Relaxed point defects in Rh2ZnB (Cmcm)

Each is one defect in a periodic cell, named by the atoms that it adds and removes. Nearby atoms may have rearranged, and its site needn't be the most stable one. Unless it was free, the lattice is the bulk crystal's, which may come from another functional.

One Zn vacancy (B20Rh40Zn19), relaxed in r2SCAN:
79
Lattice="7.2575 5.7443 -5.6708 7.2575 -5.7443 -5.6708 14.5151 0 -22.6832" pbc="T T T"
Zn 27.585 0.022 -32.607
Rh 26.131 -1.673 -31.191
Rh 26.131 1.679 -31.19
Zn 24.683 -0.026 -29.763
B 24.656 2.438 -29.756
Rh 23.236 1.657 -28.351
Rh 21.773 -4.058 -28.349
Rh 23.207 -1.662 -28.35
B 21.773 -2.374 -26.936
B 20.326 3.263 -26.936
Rh 20.339 -1.662 -25.523
Rh 20.309 1.657 -25.522
Zn 21.773 -0.02 -24.158
B 20.318 -3.268 -24.112
Zn 18.862 -0.026 -24.11
B 18.889 2.438 -24.117
Rh 18.881 -4.069 -22.682
Rh 17.414 -1.673 -22.682
Rh 20.322 -1.655 -22.684
Rh 17.414 1.679 -22.682
Rh 20.322 1.656 -22.683
Rh 18.876 4.066 -22.685
B 15.962 -2.481 -21.266
B 18.875 -2.445 -21.266
Zn 15.96 0.022 -21.266
Zn 18.857 0.024 -21.266
B 17.406 3.313 -21.266
Rh 15.979 -4.087 -19.851
Rh 14.515 1.686 -19.853
Rh 15.949 4.083 -19.852
Rh 14.515 -1.695 -19.847
Rh 17.414 -1.673 -19.849
Rh 17.414 1.679 -19.849
B 14.515 -3.324 -18.442
Zn 13.072 -0.021 -18.433
Zn 15.958 -0.021 -18.433
Zn 18.862 -0.026 -18.421
B 15.969 2.476 -18.442
Rh 14.515 -1.688 -17.015
Rh 14.515 1.685 -17.014
B 13.064 -2.464 -15.595
Zn 10.135 0.016 -15.595
Zn 13.071 0.02 -15.595
Zn 15.96 0.02 -15.595
B 14.515 3.302 -15.595
Rh 13.065 -4.089 -14.177
Rh 11.619 -1.678 -14.176
Rh 14.515 -1.688 -14.174
Rh 11.624 1.675 -14.178
Rh 14.515 1.685 -14.175
Rh 13.065 4.089 -14.176
Zn 10.168 -0.026 -12.768
Zn 13.072 -0.021 -12.757
B 10.141 2.438 -12.775
B 11.632 -3.306 -12.743
B 13.061 2.476 -12.748
Rh 10.149 -4.069 -11.34
Rh 8.708 -1.655 -11.343
Rh 11.616 -1.673 -11.34
Rh 8.708 1.656 -11.341
Rh 11.616 1.679 -11.341
Rh 10.154 4.066 -11.343
B 10.155 -2.445 -9.924
Zn 7.258 0.022 -9.924
Zn 10.173 0.024 -9.924
B 8.709 3.281 -9.924
Rh 8.708 -1.655 -8.505
Rh 8.708 1.656 -8.506
B 8.712 -3.268 -7.077
B 7.258 2.42 -7.077
Zn 7.258 -0.02 -7.032
Rh 5.824 -1.662 -5.667
Rh 5.794 1.657 -5.668
Rh 7.258 4.049 -5.671
B 4.366 -2.431 -4.253
Zn 4.38 0.016 -4.253
Rh 2.896 -1.678 -2.834
Rh 2.891 1.675 -2.837
Zn 1.443 -0.021 -1.415
